Relaxed structures: amorphous SiO2/HfO2 with an oxide layer of 50% Ce and 50% Yb

Each slab has the added oxide between SiO2 below and HfO2 above. Learned potentials melted, quenched and relaxed it. DFT then relaxed only its middle, for up to 12 steps.

A slab (Ce4Hf24O110Si24Yb4), relaxed in r2SCAN:
166
Lattice="10.5 0 0 0 10.5 0 0 0 29" pbc="T T F"
O 6.332 1.3 5.03
O 9.19 0.723 5.051
O 3.861 0.31 5.193
O 1.359 10.039 5.277
O 3.289 8.157 5.457
O 3.444 5.372 5.61
Si 7.74 1.018 5.804
Si 2.856 9.693 5.839
Si 10.483 0.13 5.922
Si 4.929 1.329 5.884
O 4.402 2.863 5.964
Si 3.821 6.833 6.236
O 5.456 6.79 6.253
O 7.414 4.981 6.523
O 1.947 3.514 6.609
Si 3.469 4.04 6.559
O 8.003 7.577 6.619
O 7.447 10.14 6.586
O 0.426 1.409 6.792
O 7.867 2.301 6.791
O 9.841 3.925 6.757
O 9.927 9.384 6.795
Si 6.879 6.454 6.948
Si 0.567 2.962 7.183
Si 8.284 3.799 7.219
Si 8.409 9.022 7.224
O 5.157 0.792 7.417
O 3.045 9.826 7.47
O 3.082 6.84 7.714
O 3.98 4.497 8.064
O 5.314 8.679 8.238
Si 4.472 10.071 8.243
O 6.716 6.516 8.567
O 0.556 2.949 8.801
O 8.104 3.951 8.811
O 8.279 9.181 8.816
Si 3.363 5.757 8.947
Si 5.707 7.495 9.335
O 4.341 0.095 9.761
O 4.455 6.603 9.852
O 2.226 5.19 9.952
O 0.734 0.664 10.056
Si 0.303 2.206 10.159
Si 8.707 3.913 10.316
Si 8.182 8.717 10.359
O 9.453 7.693 10.487
O 9.247 2.383 10.61
O 10.034 4.815 10.607
O 6.662 8.031 10.556
O 1.329 3.022 11.13
O 1.324 8.944 11.114
Si 1.113 4.82 11.178
O 7.528 4.351 11.319
Si 1.347 0.018 11.402
Si 4.351 0.204 11.379
Si 0.215 7.831 11.487
O 8.204 9.675 11.637
O 1 6.464 11.681
O 2.807 0.623 11.773
O 5.201 1.484 11.958
O 4.758 9.36 12.087
O 0.526 0.601 12.667
O 1.259 4.511 12.869
Si 7.163 4.747 12.851
O 6.628 6.227 12.994
O 10.168 8.139 12.996
Yb 6.265 8.296 13.008
Yb 1.708 2.429 13.295
Si 5.156 2.192 13.418
O 6.105 3.552 13.388
Yb 9.273 10.077 13.489
O 8.409 4.363 13.864
O 3.681 2.423 13.984
Ce 10.478 6.077 14.005
O 7.476 9.442 14.309
O 8.918 1.503 14.451
O 6.032 1.414 14.569
O 5.166 8.66 14.96
Hf 7.52 2.83 15.091
O 1.197 1.9 15.33
O 8.982 6.703 15.408
O 0.521 4.765 15.506
O 1.247 7.436 15.656
O 10.173 9.842 15.679
Hf 6.471 10.16 15.835
O 3.625 5.571 15.875
O 6.637 4.431 16.11
Hf 10.008 1.414 16.17
Ce 3.815 7.968 16.388
Si 0.757 8.832 16.429
O 9.077 3.202 16.456
O 2.161 9.701 16.473
O 4.649 0.037 16.847
Yb 2.7 1.322 16.78
O 7.414 1.352 16.774
Hf 1.876 5.251 16.835
Ce 8.649 5.369 16.889
Hf 4.966 4.757 17.165
O 7.157 9.055 17.288
O 2.833 3.604 17.57
O 5.156 6.688 17.642
O 5.272 2.727 17.844
O 0.651 1.234 17.884
O 0.254 8.486 17.948
O 2.481 6.822 18.004
O 0.205 5.326 18.117
Si 4.561 10.336 18.506
O 7.977 6.829 18.572
O 4.072 8.817 18.627
Hf 7.035 2.034 18.757
O 7.53 4.076 18.768
O 3.448 0.978 18.87
O 8.479 0.327 19.129
O 5.998 0.101 19.205
Hf 7.481 8.863 19.17
O 4.522 4.945 19.27
Hf 3.978 2.96 19.497
Hf 0.592 7.171 19.518
Hf 3.899 6.934 19.57
Ce 10.435 0.524 19.786
Hf 0.526 4.166 19.826
O 1.886 5.558 20.044
Hf 7.591 5.622 20.035
O 9.613 2.601 20.122
O 2.072 2.871 20.236
O 5.954 7.72 20.163
O 9.37 8.402 20.198
O 5.799 2.689 20.276
O 9.494 5.448 20.332
O 2.188 8.103 20.26
O 0.528 1.476 21.841
O 4.025 1.477 21.843
O 7.527 1.476 21.843
O 0.529 6.727 21.846
O 4.026 6.726 21.847
O 7.524 6.728 21.846
O 0.526 3.998 22.034
O 4.026 3.998 22.039
O 7.527 3.998 22.037
O 0.526 9.248 22.037
O 7.525 9.248 22.04
O 4.029 9.251 22.036
Hf 2.275 2.88 22.327
Hf 5.776 2.881 22.327
Hf 9.276 2.88 22.327
Hf 2.277 8.131 22.33
Hf 5.775 8.129 22.333
Hf 9.276 8.13 22.331
Hf 0.527 0.215 23.423
Hf 4.028 0.215 23.424
Hf 7.527 0.214 23.426
Hf 0.527 5.464 23.425
Hf 4.026 5.464 23.428
Hf 7.526 5.464 23.426
O 2.275 1.504 23.8
O 5.777 1.498 23.794
O 9.276 1.5 23.796
O 5.773 6.75 23.802
O 2.276 6.755 23.802
O 9.276 6.751 23.8
O 2.273 4.313 23.854
O 5.777 4.309 23.856
O 9.277 4.311 23.854
O 2.278 9.564 23.853
O 5.775 9.558 23.861
O 9.277 9.56 23.858

A slab (Ce4Hf24O110Si24Yb4), relaxed in r2SCAN:
166
Lattice="10.5 0 0 0 10.5 0 0 0 29" pbc="T T F"
O 3.067 4.83 5.117
O 5.625 4.54 5.237
O 4.667 7.1 5.185
O 2.52 8.545 5.312
O 5.421 1.825 5.498
O 1.335 2.779 5.527
Si 4.436 5.567 5.631
O 0.04 7.7 5.647
O 4.965 9.688 5.63
O 0.708 10.421 5.569
O 9.241 5.176 5.757
Si 4.02 8.399 5.921
O 3.071 0.876 6.018
O 7.597 3.036 5.996
Si 1.106 8.886 6.029
Si 1.522 1.25 6.132
Si 5.995 3.208 6.102
Si 2.011 4.146 6.159
Si 4.64 0.647 6.263
Si 10.241 6.297 6.425
O 1.077 5.396 6.613
Si 8.636 4.002 6.727
O 4.352 5.691 7.252
O 9.753 3.099 7.468
O 2.792 3.655 7.512
O 5.402 3.393 7.626
O 3.855 8.33 7.551
O 1.115 1.322 7.677
O 1.316 8.785 7.656
O 5.012 0.699 7.848
O 9.558 6.74 7.844
O 7.817 4.798 7.883
Si 4.153 4.334 8.111
Si 10.461 2.067 8.486
Si 2.661 8.774 8.573
Si 8.626 5.834 8.813
O 9.361 0.926 8.892
Si 4.488 0.372 9.338
O 2.968 10.208 9.289
O 4.066 4.675 9.679
O 2.507 7.67 9.695
O 5.423 9.582 9.735
O 0.551 2.826 9.762
O 7.575 6.611 9.753
O 9.608 5 9.869
Si 8.94 0.35 10.334
O 8.05 9.463 10.277
O 4.533 1.495 10.448
Si 0 3.99 10.768
Si 6.533 9.315 10.821
O 8.041 1.36 11.205
Si 4.314 5.202 11.185
Si 2.075 7.391 11.228
O 10.274 0.216 11.277
Si 7.087 6.479 11.305
O 0.515 7.099 11.28
O 5.903 5.371 11.428
O 1.389 4.516 11.495
O 6.251 7.884 11.547
O 3.428 6.484 11.658
O 9.762 3.27 12.002
O 6.14 10.245 12.144
Yb 1.75 0.195 12.19
O 3.852 4.089 12.278
O 2.309 8.634 12.255
O 2.431 2.15 12.384
O 8.24 6.397 12.385
Yb 4.669 1.731 12.571
Si 2.271 3.717 12.599
Hf 9.251 1.573 12.838
Yb 9.871 7.545 12.979
O 8.604 9.765 13.319
O 3.72 10.494 13.313
Si 7.091 10.296 13.477
Ce 4.375 8.434 13.582
O 0.458 0.809 13.745
O 7.198 1.397 13.775
O 0.946 6.49 13.908
O 1.726 3.967 14.166
O 4.547 2.721 14.451
O 9.253 2.717 14.602
O 6.382 9.442 14.639
O 4.706 7.197 14.935
Si 1.197 5.369 14.967
O 9.51 7.859 15.168
Yb 0.611 1.938 15.464
O 10.326 4.837 15.746
Ce 7.552 2.562 15.807
Ce 8.229 9.017 15.958
O 2.206 5.735 16.175
O 9.315 0.645 16.311
Hf 4.339 2.731 16.304
O 6.035 4.042 16.413
O 5.844 1.323 16.47
O 2.502 1.644 16.509
Si 9.971 4.442 17.263
O 10.408 2.833 17.495
O 7.463 7.512 17.493
O 8.406 4.528 17.682
Ce 6.062 5.948 17.682
O 3.918 4.34 17.848
O 4.221 7.027 18.009
O 7.714 2.014 18.123
Hf 2.56 5.859 18.12
O 4.269 9.894 18.1
O 7.757 9.999 18.147
O 0.74 10.279 18.161
Hf 2.624 0.659 18.338
O 4.308 1.876 18.345
O 0.602 5.086 18.262
Hf 9.406 0.812 18.375
Hf 6.024 0.774 18.532
O 2.184 7.548 19.251
O 9.57 7.646 19.309
O 2.176 2.23 19.512
Hf 4.258 8.494 19.516
Hf 7.763 8.469 19.523
Hf 4.281 3.393 19.641
Hf 7.827 3.447 19.62
Hf 0.639 8.775 19.632
Hf 0.641 3.533 19.683
O 6.014 4.678 19.748
O 6.046 7.426 19.659
O 9.578 2.206 19.83
O 6.068 2.211 19.968
O 2.547 4.76 20.027
O 5.948 9.916 20.063
O 2.543 9.957 20.081
O 9.439 10.056 20.075
O 9.404 4.663 20.172
O 0.726 3.564 21.703
O 4.223 3.562 21.704
O 7.723 3.563 21.703
O 0.725 8.814 21.701
O 4.223 8.812 21.702
O 7.725 8.813 21.7
O 0.726 0.841 21.896
O 4.226 0.84 21.897
O 7.725 0.84 21.895
O 0.726 6.091 21.897
O 4.225 6.089 21.899
O 7.726 6.09 21.895
Hf 2.474 4.976 22.188
Hf 5.975 4.976 22.188
Hf 9.476 4.977 22.187
Hf 2.475 10.227 22.186
Hf 5.974 10.227 22.185
Hf 9.475 10.228 22.184
Hf 0.726 2.312 23.286
Hf 4.226 2.312 23.287
Hf 7.725 2.312 23.286
Hf 0.726 7.564 23.286
Hf 4.226 7.562 23.287
Hf 7.726 7.563 23.284
O 2.476 1.165 23.71
O 5.975 1.167 23.71
O 9.475 1.165 23.709
O 2.472 3.607 23.663
O 5.975 3.608 23.662
O 9.475 3.606 23.659
O 2.475 6.416 23.712
O 5.977 6.418 23.71
O 9.475 6.416 23.711
O 2.473 8.858 23.66
O 5.976 8.858 23.659
O 9.473 8.857 23.657

A slab (Ce4Hf24O110Si24Yb4), relaxed in r2SCAN:
166
Lattice="10.5 0 0 0 10.5 0 0 0 29" pbc="T T F"
O 4.816 9.271 5.08
O 5.303 1.534 5.206
O 2.946 6.941 5.303
O 7.318 10.379 5.291
O 1.127 8.597 5.394
O 5.71 4.229 5.507
Si 5.718 0.02 5.654
O 1.994 0.681 5.724
O 5.503 6.865 5.788
Si 4.252 7.87 5.796
O 0.053 6.23 5.87
O 7.854 5.862 6.006
Si 1.434 7.113 5.989
O 9.991 10.393 5.997
Si 5.011 2.874 6.088
O 3.381 3.003 6.054
O 0.699 2.908 6.164
Si 1.025 9.971 6.223
Si 8.499 0.38 6.303
O 8.59 2.023 6.281
Si 6.28 5.552 6.295
Si 2.096 2.129 6.48
Si 9.253 5.872 6.838
Si 9.8 2.844 7.011
O 5.594 0.103 7.277
O 3.852 8.416 7.263
O 9.397 4.352 7.377
O 5.571 2.79 7.633
O 1.685 7.072 7.609
O 8.112 10.235 7.747
O 1.512 9.627 7.753
O 6.005 5.307 7.896
O 2.183 1.842 8.084
O 9.069 6.907 8.102
Si 2.499 8.381 8.144
O 10.091 1.973 8.347
Si 6.66 10.375 8.459
Si 5.738 3.947 8.772
O 6.812 8.721 8.916
Si 0.972 1.88 9.18
Si 8.225 7.873 9.248
O 4.25 4.11 9.36
O 6.586 0.826 9.72
O 2.783 8.415 9.715
O 6.805 3.441 9.863
O 0.998 3.223 10.118
O 9.316 8.848 10.072
O 1.001 0.609 10.172
O 2.772 5.953 10.495
Si 3.804 4.756 10.74
Si 6.893 2.062 10.755
O 7.798 7.215 10.768
Si 2.852 7.482 11.024
O 3.196 0.146 11.548
Si 8.6 8.464 11.542
O 8.299 2.009 11.551
O 3.036 3.58 11.61
O 5.095 5.099 11.633
Si 1.637 0.47 11.659
Si 1.407 3.329 11.676
O 5.697 1.921 11.841
O 4.187 7.716 11.895
O 1.597 7.672 12.004
O 7.869 9.738 12.22
O 1.325 1.889 12.404
O 0.566 4.379 12.544
O 0.656 10.019 12.595
O 9.619 7.919 12.77
Ce 4.922 10.158 12.792
Si 0.661 8.442 13.033
Yb 4.75 3.296 13.166
Hf 4.966 6.402 13.27
Ce 8.783 1.038 13.404
O 6.124 8.069 13.64
O 3.558 5.029 13.687
O 3.401 9.544 13.85
Si 10.314 4.284 14.013
O 6.237 4.706 13.961
O 8.862 5.09 14.024
O 4.476 1.501 14.284
O 9.902 2.738 14.26
O 7.104 1.081 14.541
O 0.939 8.198 14.615
Si 7.507 4.843 14.951
O 0.628 5.328 14.982
O 4.316 6.982 15.241
Yb 9.634 7.035 15.358
Yb 2.796 4.958 15.612
O 7.47 6.34 15.586
Hf 6.395 8.08 15.605
Yb 3.012 8.613 15.631
O 8.232 8.838 15.796
O 5.059 9.574 16.027
Ce 5.446 1.532 16.14
O 7.725 3.752 16.127
O 4.602 3.628 16.249
O 1.771 3.403 16.477
O 9.702 7.34 17.431
O 3.84 0.714 17.684
O 6.472 8.026 17.724
O 3.22 8.511 17.749
O 3.018 5.456 17.757
O 9.891 10.305 17.811
O 6.719 0.123 17.868
Hf 8.495 8.953 17.871
O 9.995 4.718 18.037
O 6.513 5.359 18
Hf 8.091 4.006 18.154
Hf 4.749 4.283 18.199
Hf 4.949 9.428 18.213
Hf 1.447 3.937 18.262
O 6.162 2.793 18.432
O 1.055 2.155 18.975
O 8.601 2.288 19.096
O 3.349 3.14 19.098
Hf 10.147 0.827 19.429
Hf 2.943 1.232 19.425
Hf 9.987 6.431 19.364
Hf 6.845 1.23 19.514
Hf 6.53 6.718 19.511
Ce 2.851 7.072 19.456
O 8.333 7.714 19.54
O 0.943 7.771 19.476
O 4.946 8.025 19.718
O 4.879 0.241 19.916
O 1.249 5.247 19.939
O 8.226 5.166 19.916
O 4.875 5.352 19.959
O 1.434 10.449 19.997
O 8.321 10.381 19.976
O 3.084 1.165 21.593
O 6.579 1.161 21.595
O 10.084 1.16 21.599
O 3.086 6.414 21.601
O 6.581 6.411 21.604
O 10.081 6.41 21.604
O 3.078 3.888 21.796
O 6.58 3.886 21.795
O 10.084 3.883 21.795
O 3.08 9.139 21.799
O 6.582 9.133 21.794
O 10.081 9.135 21.79
Hf 1.331 4.999 22.088
Hf 4.83 5.001 22.089
Hf 8.333 5 22.086
Hf 4.832 10.248 22.081
Hf 8.331 10.249 22.081
Hf 1.33 10.251 22.08
Hf 3.08 2.411 23.181
Hf 6.579 2.413 23.179
Hf 10.082 2.414 23.182
Hf 3.081 7.664 23.185
Hf 6.582 7.662 23.186
Hf 10.082 7.666 23.183
O 1.339 1.118 23.554
O 4.833 1.118 23.553
O 8.324 1.121 23.551
O 1.329 3.558 23.614
O 4.827 3.558 23.609
O 8.333 3.56 23.606
O 1.337 6.371 23.557
O 4.831 6.368 23.563
O 8.333 6.37 23.559
O 1.327 8.811 23.608
O 4.832 8.808 23.607
O 8.332 8.812 23.607

A slab (Ce4Hf24O110Si24Yb4), relaxed in r2SCAN:
166
Lattice="10.5 0 0 0 10.5 0 0 0 29" pbc="T T F"
O 3.835 1.949 5.094
O 5.42 7.312 5.092
O 4.566 9.791 5.176
O 4.214 4.76 5.341
O 7.179 9.641 5.254
O 2.009 0.063 5.527
O 2.869 7.014 5.631
O 0.617 8.298 5.584
O 9.753 10.49 5.585
Si 3.579 0.453 5.737
O 0.619 5.64 5.72
Si 5.799 8.831 5.659
Si 4.319 6.324 5.836
O 7.817 1.751 5.943
Si 3.627 3.347 5.94
Si 8.202 0.136 6.066
O 2.006 3.444 6.117
Si 0.658 9.84 6.082
O 9.778 3.491 6.228
Si 1.352 7.005 6.18
Si 0.667 4.243 6.55
Si 8.435 2.931 6.928
O 3.978 0.544 7.315
O 4.425 3.103 7.335
O 5.976 8.555 7.252
O 4.625 6.351 7.439
O 7.401 4.099 7.451
O 0.725 9.852 7.691
O 8.092 10.269 7.66
O 1.272 7.04 7.813
O 9.173 6.188 7.963
O 0.771 4.534 8.148
Si 4.677 1.736 8.174
O 8.822 2.155 8.294
Si 5.634 7.336 8.265
O 6.238 1.427 8.498
Si 7.989 5.236 8.491
Si 7.788 0.97 8.709
O 6.863 6.361 8.714
Si 1.018 5.907 8.976
Ce 8.869 8.207 9.11
O 2.694 8.985 9.063
Si 1.289 9.773 9.247
O 4.943 7.814 9.606
O 4.084 1.839 9.665
O 8.249 4.533 9.915
O 2.348 5.624 9.892
O 0.085 9.043 9.995
O 8.171 0.351 10.101
O 1.644 0.511 10.242
O 10.483 6.447 10.167
Si 3.716 8.624 10.252
O 7.699 8.165 10.584
O 4.4 9.941 10.857
Si 4.507 1.109 11.06
O 2.914 7.74 11.342
Si 2.69 6.12 11.402
Si 7.974 4.556 11.54
O 5.948 1.159 11.68
Yb 9.047 1.404 11.755
O 6.531 5.224 11.756
Si 10.347 6.449 11.829
Si 1.764 0.787 11.902
O 3.952 5.398 12.047
Yb 6.532 9.509 11.985
O 3.282 1.494 12.092
O 8.092 3.119 12.146
O 0.538 1.735 12.244
O 9.169 5.463 12.192
O 1.354 6.035 12.367
O 5.418 7.572 12.419
Si 5.399 5.955 12.614
O 10.112 7.86 12.59
O 8.516 10.132 12.655
O 1.932 10.027 12.893
Si 9.007 8.826 13.488
O 7.635 8.065 13.75
O 5.433 9.873 13.785
Yb 1.608 8.322 14.047
O 5.5 5.85 14.239
Yb 4.158 1.05 14.367
O 4.789 2.974 14.536
Hf 5.524 8.031 14.511
O 10.066 9.307 14.589
O 3.585 8.037 14.94
O 2.505 1.028 15.771
Hf 5.3 4.28 15.833
O 1.334 8.608 16.096
Ce 0.396 0.265 16.244
O 7.885 0.618 16.166
O 6.443 8.738 16.167
O 5.102 0.629 16.325
O 7.204 4.431 16.284
Si 6.514 10.345 16.485
O 3.881 5.481 16.655
O 10.086 1.951 17.437
Ce 2.861 7.896 17.412
O 4.652 3.124 17.574
Hf 3.382 1.122 17.679
O 9.365 6.319 17.825
O 1.569 6.094 17.927
O 9.62 9.837 17.922
Hf 8.047 4.716 18.049
O 1.681 10.378 17.964
O 2.14 2.794 18.15
O 6.772 6.328 18.052
O 6.839 10.151 18.134
Ce 8.179 8.063 18.155
Hf 8.406 1.132 18.297
O 7.343 2.785 18.287
Hf 3.067 4.629 18.311
O 4.113 9.605 18.264
O 3.908 6.836 18.935
O 9.76 4.308 19.227
Hf 0.291 6.219 19.447
O 4.438 1.295 19.459
Hf 0.548 2.698 19.485
Hf 5.71 2.868 19.501
Hf 0.471 9.854 19.592
Hf 5.482 10.036 19.644
Hf 5.595 6.255 19.66
O 9.563 8.005 19.741
O 9.669 1.117 19.827
O 4.476 4.487 19.751
O 1.569 8.118 19.893
O 1.663 4.597 20.03
O 6.982 4.642 19.975
O 6.546 8.156 19.967
O 1.656 1.03 20.135
O 6.875 1.07 20.092
O 0.463 2.83 21.682
O 5.709 2.846 21.68
O 0.467 6.333 21.683
O 5.712 6.336 21.681
O 0.46 9.839 21.676
O 5.711 9.834 21.673
O 2.988 2.84 21.88
O 8.237 2.84 21.875
O 2.99 6.337 21.876
O 8.242 6.334 21.87
O 2.987 9.839 21.869
O 8.234 9.835 21.88
Hf 1.872 1.088 22.162
Hf 7.125 1.088 22.162
Hf 1.875 4.588 22.168
Hf 7.121 4.588 22.165
Hf 1.875 8.088 22.16
Hf 7.124 8.083 22.162
Hf 4.458 2.839 23.266
Hf 9.709 2.835 23.264
Hf 4.46 6.338 23.266
Hf 9.708 6.334 23.263
Hf 4.458 9.838 23.257
Hf 9.711 9.835 23.261
O 0.502 1.083 23.636
O 5.751 1.089 23.629
O 0.501 4.583 23.638
O 5.752 4.591 23.64
O 0.502 8.09 23.63
O 5.752 8.088 23.633
O 3.311 1.086 23.688
O 8.562 1.089 23.689
O 3.311 4.591 23.697
O 8.56 4.588 23.692
O 3.311 8.092 23.687
O 8.562 8.081 23.689

A slab (Ce4Hf24O110Si24Yb4), relaxed in r2SCAN:
166
Lattice="10.5 0 0 0 10.5 0 0 0 29" pbc="T T F"
O 3.696 0.195 5.102
O 1.957 2.213 5.14
O 0.95 10.071 5.189
O 6.264 9.827 5.303
O 7.103 7.134 5.476
O 8.821 9.131 5.486
Si 2.177 0.62 5.563
O 6.562 4.452 5.57
O 9.173 5.46 5.566
O 1.336 4.87 5.657
O 0.394 7.495 5.817
O 3.919 3.954 5.915
Si 7.304 8.705 5.931
Si 5.102 0.3 5.959
Si 2.313 3.588 6.006
Si 7.601 5.665 6.013
Si 10.387 9.056 5.973
O 5.554 1.892 6.079
Si 0.138 5.901 6.167
Si 5.445 3.518 6.373
O 2.238 0.575 7.171
O 4.855 10.169 7.443
O 6.982 8.707 7.544
O 10.259 9.547 7.516
O 2.057 3.175 7.554
O 7.612 5.646 7.635
O 0.058 5.784 7.782
O 5.776 3.847 7.963
Si 1.889 1.726 8.238
O 4.657 7.613 8.348
Si 5.565 8.991 8.309
O 0.335 1.472 8.635
Si 6.919 4.729 8.767
Si 10.296 10.442 8.845
O 8.735 0.49 8.909
O 2.019 6.9 8.876
O 8.011 3.509 9.107
Si 0.586 6.179 9.26
Si 3.412 7.47 9.414
O 2.682 1.188 9.625
Si 8.323 1.974 9.658
O 5.854 9.489 9.832
O 3.115 8.987 9.948
O 6.843 1.444 10.109
O 0.882 4.804 10.12
O 6.325 5.446 10.077
O 0.648 9.872 10.132
O 10.108 7.089 10.15
Si 2.259 10.256 10.405
O 3.929 6.466 10.554
O 9.502 2.067 10.72
Si 6.739 10.465 10.796
Si 5.056 5.466 11.109
O 8.088 9.763 11.295
O 4.477 3.954 11.36
Si 0.92 4.503 11.706
Yb 9.514 8.333 11.737
O 2.529 0.113 11.954
O 1.628 3.034 12.012
O 5.928 0.468 12.175
Ce 3.611 2.198 12.181
O 1.778 5.692 12.41
O 10.003 4.324 12.498
O 5.524 6.14 12.516
Yb 9.862 2.112 12.678
O 7.754 2.523 12.799
O 0.898 8.098 12.855
Si 6.766 1.389 13.32
Si 1.34 6.7 13.607
O 8.751 7.862 13.652
O 0.079 0.318 13.822
O 5.364 2.079 13.919
Si 5.277 5.715 14.048
Ce 1.818 9.706 14.2
O 3.023 1.343 14.276
O 3.904 4.874 14.277
O 7.501 0.528 14.435
Ce 9.024 4.588 14.588
O 6.621 4.947 14.568
O 0.333 5.894 14.599
O 2.521 7.238 14.614
O 9.609 2.642 14.947
Si 4.431 1.421 15.121
Si 8.944 7.974 15.24
O 5.22 6.874 15.279
Yb 9.212 0.468 15.528
O 4.873 10.411 15.544
O 10.427 8.706 15.597
Hf 3.042 5.66 15.944
O 8.432 6.536 15.857
O 8.01 9.024 16.145
O 4.533 2.417 16.338
O 2.43 9.603 16.263
Hf 6.577 5.71 16.503
O 1.811 4.315 16.637
O 7.92 4.203 16.697
O 4.662 4.972 16.941
Ce 4.537 8.965 17.039
O 2.758 7.072 17.638
Yb 1.026 8.841 17.687
O 9.607 10.43 17.692
O 6.636 7.227 17.912
Hf 4.64 3.208 18.111
O 2.805 2.029 18.157
O 6.528 2.125 18.166
O 9.946 2.63 18.247
O 9.771 7.686 18.163
Hf 8.105 8.906 18.196
O 6.233 9.84 18.342
Hf 1.373 3.472 18.351
Hf 8.051 3.473 18.505
O 6.176 4.54 18.807
O 3.574 9.73 18.753
O 3.23 4.371 19.152
O 0.853 5.179 19.228
O 1.046 10.238 19.391
Hf 9.926 0.928 19.514
O 8.451 5.122 19.543
Hf 2.794 6.278 19.541
Hf 2.767 0.784 19.683
Hf 6.533 0.826 19.663
Hf 6.521 6.27 19.703
Hf 9.934 6.469 19.703
O 8.281 10.211 19.796
O 4.679 1.848 20.043
O 4.65 7.043 20.068
O 8.077 7.565 20.147
O 1.151 2.183 20.167
O 8.139 2.178 20.166
O 1.227 7.489 20.155
O 2.902 0.945 21.783
O 6.406 0.945 21.783
O 9.905 0.944 21.784
O 2.909 6.195 21.783
O 6.411 6.195 21.779
O 9.907 6.194 21.782
O 2.91 3.472 21.983
O 6.412 3.473 21.98
O 9.91 3.472 21.981
O 2.909 8.723 21.977
O 6.408 8.722 21.974
O 9.909 8.722 21.977
Hf 1.159 2.36 22.269
Hf 4.662 2.362 22.267
Hf 8.159 2.36 22.269
Hf 1.159 7.611 22.264
Hf 4.658 7.611 22.263
Hf 8.159 7.61 22.262
Hf 2.91 4.946 23.369
Hf 6.412 4.95 23.367
Hf 9.909 4.946 23.369
Hf 2.908 10.198 23.367
Hf 6.407 10.195 23.366
Hf 9.907 10.197 23.367
O 1.156 0.992 23.741
O 4.656 0.993 23.739
O 8.157 0.993 23.744
O 1.16 6.242 23.738
O 4.662 6.243 23.736
O 8.159 6.246 23.74
O 1.159 3.8 23.797
O 4.663 3.803 23.794
O 8.16 3.803 23.794
O 1.158 9.051 23.789
O 4.659 9.051 23.79
O 8.156 9.052 23.787
